Relaxed surfaces of CsRbS (Pnma)

Miller indices refer to the conventional cell with roughly a = 8.6 Å, b = 5.2 Å, c = 9.8 Å. A slab's termination, or an adsorbate's site, needn't be the most stable one. Unless it was free, the lattice is the bulk crystal's, which may come from another functional.

A (001) slab (8 Cs, 8 Rb and 8 S atoms), relaxed in r2SCAN+rVV10:
24
Lattice="5.2195 0 0 0 8.5082 0 0 0 34.7246" pbc="T T F"
Cs 1.305 8.243 8.216
Rb 3.915 3.186 9.103
S 3.915 6.398 9.146
Rb 1.305 5.484 10.797
S 1.305 2.197 10.878
Cs 3.915 8.412 11.834
Cs 3.915 4.121 13.132
S 1.305 6.486 13.907
Rb 1.305 1.302 14.093
Rb 3.915 7.25 15.681
S 3.915 2.037 15.915
Cs 1.305 4.446 16.711
Cs 1.305 0.192 18.014
S 3.915 6.291 18.81
Rb 3.915 2.996 19.043
Rb 1.305 5.556 20.632
S 1.305 2.232 20.817
Cs 3.915 8.375 21.593
Cs 3.915 4.158 22.89
S 1.305 6.451 23.847
Rb 1.305 1.23 23.927
S 3.915 2.144 25.579
Rb 3.915 7.44 25.622
Cs 1.305 3.989 26.509

A (100) slab (8 Cs, 8 Rb and 8 S atoms), relaxed in r2SCAN+rVV10:
24
Lattice="5.2195 0 0 0 9.8876 0 0 0 32.9905" pbc="T T F"
Cs 1.305 1.794 8.498
Rb 1.305 5.839 9.104
S 3.915 3.76 9.814
S 1.305 8.788 10.369
Rb 3.915 0.614 11.045
Cs 3.915 6.655 11.925
Cs 1.305 3.133 12.455
Rb 1.305 9.109 13.615
S 3.915 1.098 14.31
S 1.305 5.968 14.45
Rb 3.915 4.212 15.249
Cs 3.915 8.081 16.28
Cs 1.305 1.807 16.71
Rb 1.305 5.676 17.741
S 3.915 3.92 18.54
S 1.305 8.79 18.68
Rb 3.915 0.778 19.376
Cs 3.915 6.754 20.535
Cs 1.305 3.232 21.066
Rb 1.305 9.273 21.945
S 3.915 1.099 22.621
S 1.305 6.128 23.177
Rb 3.915 4.049 23.886
Cs 3.915 8.094 24.493

A (011) slab (12 Cs, 12 Rb and 12 S atoms), relaxed in r2SCAN+rVV10:
36
Lattice="8.5082 0 0 0 11.1807 0 0 0 29.5596" pbc="T T F"
Cs 0.636 0.278 8.438
Cs 3.618 5.869 8.438
Rb 5.639 2.665 9.297
Rb 7.123 8.255 9.297
S 2.412 2.867 9.649
S 1.842 8.457 9.649
S 6.202 5.495 10.748
S 6.56 11.085 10.748
Rb 0.938 5.541 10.865
Rb 3.316 11.131 10.865
Cs 0.024 2.226 12.284
Cs 4.23 7.817 12.284
Cs 4.042 3.477 12.785
Cs 0.212 9.068 12.785
Rb 5.641 0.099 13.91
Rb 7.121 5.689 13.91
S 2.37 0.307 14.085
S 1.884 5.897 14.085
S 6.624 2.847 15.475
S 6.138 8.437 15.475
Rb 1.387 3.055 15.65
Rb 2.867 8.645 15.65
Cs 4.466 5.267 16.775
Cs 8.296 10.857 16.775
Cs 4.278 0.927 17.276
Cs 8.484 6.518 17.276
Rb 7.57 3.203 18.694
Rb 5.192 8.793 18.694
S 2.306 3.249 18.812
S 1.948 8.84 18.812
S 6.666 0.287 19.91
S 6.096 5.877 19.91
Rb 1.385 0.489 20.262
Rb 2.869 6.079 20.262
Cs 4.89 2.875 21.122
Cs 7.872 8.466 21.122

A (102) slab (12 Cs, 12 Rb and 12 S atoms), relaxed in r2SCAN+rVV10:
36
Lattice="5.2195 0 0 0 19.6805 0 0 0 29.2183" pbc="T T F"
Rb 1.305 15.639 8.41
Cs 3.915 19.551 8.869
Rb 3.915 8.162 9.055
Cs 3.915 4.069 9.587
S 3.915 16.336 9.986
S 1.305 6.385 10.165
S 1.305 1.341 10.467
S 3.915 10.891 10.766
Cs 1.305 13.043 11.049
Rb 1.305 9.283 11.667
Cs 1.305 17.812 12.043
Rb 1.305 4.028 12.409
Rb 3.915 1.048 12.491
Cs 3.915 6.958 12.994
Rb 3.915 15.238 13.195
Cs 3.915 11.222 14.065
S 3.915 3.745 14.321
S 1.305 13.755 14.556
S 3.915 18.25 14.662
S 1.305 8.579 14.897
Cs 1.305 1.102 15.154
Rb 1.305 16.767 16.023
Cs 1.305 5.366 16.224
Rb 1.305 11.276 16.728
Rb 3.915 8.296 16.809
Cs 3.915 14.192 17.175
Rb 3.915 3.041 17.551
Cs 3.915 18.961 18.17
S 1.305 1.433 18.452
S 3.915 10.983 18.751
S 3.915 5.939 19.053
S 1.305 15.669 19.232
Cs 1.305 8.255 19.631
Rb 1.305 4.162 20.163
Cs 1.305 12.454 20.349
Rb 3.915 16.366 20.808

A (201) slab (12 Cs, 12 Rb and 12 S atoms), relaxed in r2SCAN+rVV10:
36
Lattice="5.2195 0 0 0 21.5278 0 0 0 27.092" pbc="T T F"
Rb 3.915 7.012 7.803
Rb 1.305 2.296 8.201
S 1.305 5.394 8.402
Cs 1.305 10.466 8.799
Cs 1.305 20.063 9.253
S 1.305 13.71 9.601
S 3.915 0.739 9.826
Cs 3.915 15.984 9.77
Cs 3.915 4.235 10.593
S 3.915 9.155 10.803
Rb 3.915 12.403 10.836
Rb 1.305 7.177 11.01
S 1.305 18.073 12.034
Rb 3.915 19.952 12.179
Cs 1.305 1.355 12.437
Rb 1.305 14.864 12.575
S 1.305 4.75 13.16
Cs 1.305 10.85 13.162
Cs 3.915 7.316 13.93
S 3.915 13.415 13.932
Rb 3.915 3.301 14.517
Cs 3.915 16.81 14.655
Rb 1.305 19.742 14.913
S 3.915 0.092 15.058
Rb 3.915 10.988 16.082
Rb 1.305 5.762 16.256
S 1.305 9.011 16.289
Cs 1.305 13.931 16.499
Cs 1.305 2.182 17.322
S 1.305 17.426 17.266
S 3.915 4.455 17.491
Cs 3.915 19.63 17.839
Cs 3.915 7.699 18.293
S 3.915 12.771 18.69
Rb 3.915 15.869 18.891
Rb 1.305 11.153 19.289

A (210) slab (16 Cs, 16 Rb and 16 S atoms), relaxed in r2SCAN+rVV10:
48
Lattice="9.8876 0 0 0 13.467 0 0 0 28.0736" pbc="T T F"
Cs 6.671 3.613 8.466
Cs 8.161 10.347 8.466
S 8.726 0.274 8.57
S 6.105 7.008 8.57
Rb 9.189 6.605 8.844
Rb 5.642 13.338 8.844
Rb 0.831 2.662 8.947
Rb 4.113 9.395 8.947
Cs 3.242 5.812 9.919
Cs 1.702 12.546 9.919
S 3.864 2.285 10.083
S 1.08 9.019 10.083
S 8.996 4.376 11.236
S 5.836 11.109 11.236
Cs 8.117 0.932 11.813
Cs 6.714 7.666 11.813
Rb 5.816 3.902 12.199
Rb 9.016 10.636 12.199
Rb 4.245 0.173 12.558
Rb 0.698 6.906 12.558
Cs 1.802 3.113 12.981
Cs 3.142 9.847 12.981
S 3.844 6.272 13.324
S 1.1 13.006 13.324
S 6.044 1.819 14.75
S 8.788 8.553 14.75
Cs 8.086 4.979 15.092
Cs 6.745 11.712 15.092
Rb 9.189 1.185 15.516
Rb 5.642 7.919 15.516
Rb 4.072 4.189 15.874
Rb 0.872 10.923 15.874
Cs 3.174 0.426 16.26
Cs 1.77 7.159 16.26
S 0.892 3.716 16.838
S 4.052 10.449 16.838
S 6.023 5.806 17.99
S 8.808 12.54 17.99
Cs 6.646 2.28 18.155
Cs 8.186 9.013 18.155
Rb 9.056 5.43 19.126
Rb 5.775 12.164 19.126
Rb 0.698 1.487 19.23
Rb 4.245 8.22 19.23
S 3.783 1.084 19.504
S 1.161 7.817 19.504
Cs 3.217 4.478 19.608
Cs 1.727 11.212 19.608

A (101) slab (8 Cs, 8 Rb and 8 S atoms), relaxed in r2SCAN+rVV10:
24
Lattice="5.2195 0 0 0 13.0443 0 0 0 27.315" pbc="T T F"
Cs 3.915 5.506 7.914
Cs 1.305 0.015 8.647
S 1.305 3.253 8.62
Rb 3.915 9.668 8.73
S 1.305 8.035 9.47
Rb 3.915 2.428 10.189
S 3.915 12.312 10.984
Rb 1.305 5.241 11.104
Rb 1.305 10.472 11.621
Cs 3.915 7.702 12.228
Cs 1.305 1.546 12.802
S 3.915 4.218 12.917
S 1.305 8.826 14.398
Cs 3.915 11.499 14.513
Cs 1.305 5.342 15.087
Rb 3.915 2.572 15.694
Rb 3.915 7.803 16.211
S 1.305 0.732 16.331
Rb 1.305 10.616 17.126
S 3.915 5.009 17.845
Rb 1.305 3.376 18.585
S 3.915 9.791 18.695
Cs 3.915 13.029 18.668
Cs 1.305 7.538 19.401

A (111) slab (12 Cs, 12 Rb and 12 S atoms), relaxed in r2SCAN+rVV10 with the first 14 atoms held:
36
Lattice="9.9816 0 0 2.7293 10.8424 0 0 0 28.3302" pbc="T T F"
Rb 6.746 0.861 12.026
Rb 5.965 9.982 12.247
Cs 2.22 8.741 12.527
Rb 9.591 5.909 12.854
S 8.767 8.965 13.675
S 7.57 3.502 13.768
Cs 5.846 6.523 13.968
Cs 4.135 2.494 14.362
S 2.412 5.515 14.562
S 1.214 0.052 14.655
Rb 10.372 3.108 15.476
Cs 7.762 0.276 15.803
Rb 6.746 9.878 16.083
Rb 3.236 8.156 16.304
Rb 6.358 1.316 8.174
Rb 2.23 7.474 8.658
Cs 4.62 10.546 8.697
S 11.353 10.555 9.562
S 10.142 5.376 9.831
Cs 8.513 8.35 10.072
S 4.09 1.722 10.391
Cs 6.862 4.542 10.383
S 5.027 7.46 10.433
Rb 3.105 4.819 11.184
Cs 10.35 2.208 11.479
Cs 9.613 6.809 16.851
Rb 6.876 4.198 17.146
S 4.955 1.557 17.897
Cs 3.119 4.475 17.947
S 5.891 7.295 17.939
Cs 1.468 0.666 18.258
S 9.821 3.641 18.499
S 11.339 9.304 18.768
Cs 8.091 9.313 19.633
Rb 7.751 1.543 19.672
Rb 3.623 7.701 20.156

A (102) slab (12 Cs, 12 Rb and 12 S atoms), relaxed in r2SCAN+rVV10:
36
Lattice="5.2195 0 0 0 19.6805 0 0 0 29.1891" pbc="T T F"
Rb 3.915 1.065 8.422
Cs 3.915 6.711 8.92
Rb 3.915 15.363 9.07
Cs 3.915 11.206 9.548
S 3.915 3.568 10.21
S 1.305 13.706 10.235
S 1.305 8.584 10.382
S 3.915 18.371 10.447
Cs 1.305 1.129 11.188
Rb 1.305 16.781 11.535
Cs 1.305 5.307 11.805
Rb 3.915 8.354 12.434
Rb 1.305 11.271 12.416
Cs 3.915 14.246 12.987
Rb 3.915 2.926 13.4
Cs 3.915 18.625 13.924
S 3.915 11.018 14.384
S 1.305 1.384 14.598
S 3.915 5.973 14.592
S 1.305 16.019 14.805
Cs 1.305 8.412 15.265
Rb 1.305 4.43 15.79
Cs 1.305 12.791 16.202
Rb 3.915 15.765 16.773
Rb 1.305 18.683 16.755
Cs 3.915 2.05 17.384
Rb 3.915 10.256 17.654
Cs 3.915 6.227 18.001
S 1.305 8.666 18.742
S 3.915 18.453 18.807
S 1.305 3.789 18.979
S 3.915 13.331 18.955
Cs 1.305 15.831 19.641
Rb 1.305 11.673 20.119
Cs 1.305 0.645 20.269
Rb 1.305 6.292 20.767

A (100) slab (12 Cs, 12 Rb and 12 S atoms), relaxed in r2SCAN+rVV10 with the first 14 atoms held:
36
Lattice="5.2195 0 0 0 9.8876 0 0 0 41.4986" pbc="T T F"
Cs 3.915 8.131 16.292
Cs 1.305 1.757 16.698
Rb 1.305 5.683 17.754
S 3.915 3.863 18.524
S 1.305 8.807 18.72
Rb 3.915 0.74 19.491
Cs 3.915 6.7 20.546
Cs 1.305 3.187 20.952
Rb 1.305 9.148 22.008
S 3.915 1.081 22.778
S 1.305 6.025 22.975
Rb 3.915 4.204 23.745
Cs 3.915 8.131 24.8
Cs 1.305 1.757 25.206
Cs 1.305 1.805 8.496
Rb 1.305 5.832 9.098
S 3.915 3.757 9.822
S 1.305 8.79 10.354
Rb 3.915 0.614 11.035
Cs 3.915 6.661 11.934
Cs 1.305 3.143 12.462
Rb 1.305 9.106 13.591
S 3.915 1.095 14.287
S 1.305 5.986 14.464
Rb 3.915 4.209 15.255
Rb 1.305 5.679 26.244
S 3.915 3.901 27.035
S 1.305 8.792 27.211
Rb 3.915 0.781 27.908
Cs 3.915 6.745 29.037
Cs 1.305 3.226 29.565
Rb 1.305 9.274 30.463
S 3.915 1.097 31.144
S 1.305 6.131 31.677
Rb 3.915 4.056 32.401
Cs 3.915 8.083 33.003

A (011) slab (20 Cs, 20 Rb and 20 S atoms), relaxed in r2SCAN+rVV10 with the first 24 atoms held:
60
Lattice="8.5082 0 0 0 11.1807 0 0 0 38.7912" pbc="T T F"
S 6.479 2.807 15.429
S 6.283 8.397 15.429
Rb 1.258 3.109 15.588
Rb 2.996 8.699 15.588
Cs 4.457 5.316 16.754
Cs 8.305 10.907 16.754
Cs 4.051 0.991 17.422
Cs 0.203 6.582 17.422
Rb 7.25 3.199 18.587
Rb 5.512 8.789 18.587
S 2.029 3.501 18.746
S 2.225 9.091 18.746
S 6.479 0.37 20.045
S 6.283 5.961 20.045
Rb 1.258 0.672 20.204
Rb 2.996 6.263 20.204
Cs 4.457 2.88 21.37
Cs 8.305 8.47 21.37
Cs 0.203 4.145 22.037
Cs 4.051 9.735 22.037
Rb 7.25 0.762 23.203
Rb 5.512 6.352 23.203
S 2.029 1.064 23.362
S 2.225 6.654 23.362
Cs 0.629 0.219 8.436
Cs 3.625 5.81 8.436
Rb 5.614 2.598 9.31
Rb 7.149 8.189 9.31
S 2.387 2.82 9.64
S 1.867 8.41 9.64
S 6.231 5.422 10.758
S 6.531 11.012 10.758
Rb 0.969 5.51 10.898
Rb 3.285 11.101 10.898
Cs 8.468 2.189 12.234
Cs 4.294 7.78 12.234
Cs 4.017 3.443 12.804
Cs 0.237 9.034 12.804
Rb 5.586 0.066 13.936
Rb 7.176 5.657 13.936
S 2.308 0.339 14.109
S 1.946 5.929 14.109
S 6.2 3.532 24.682
S 6.562 9.122 24.682
Rb 2.922 3.805 24.855
Rb 1.332 9.395 24.855
Cs 4.491 0.427 25.987
Cs 8.271 6.018 25.987
Cs 0.04 1.682 26.557
Cs 4.214 7.272 26.557
Rb 5.224 3.951 27.894
Rb 7.539 9.541 27.894
S 1.977 4.039 28.033
S 2.277 9.629 28.033
S 6.121 1.051 29.151
S 6.641 6.641 29.151
Rb 2.894 1.273 29.481
Rb 1.36 6.863 29.481
Cs 7.879 3.652 30.355
Cs 4.883 9.242 30.355
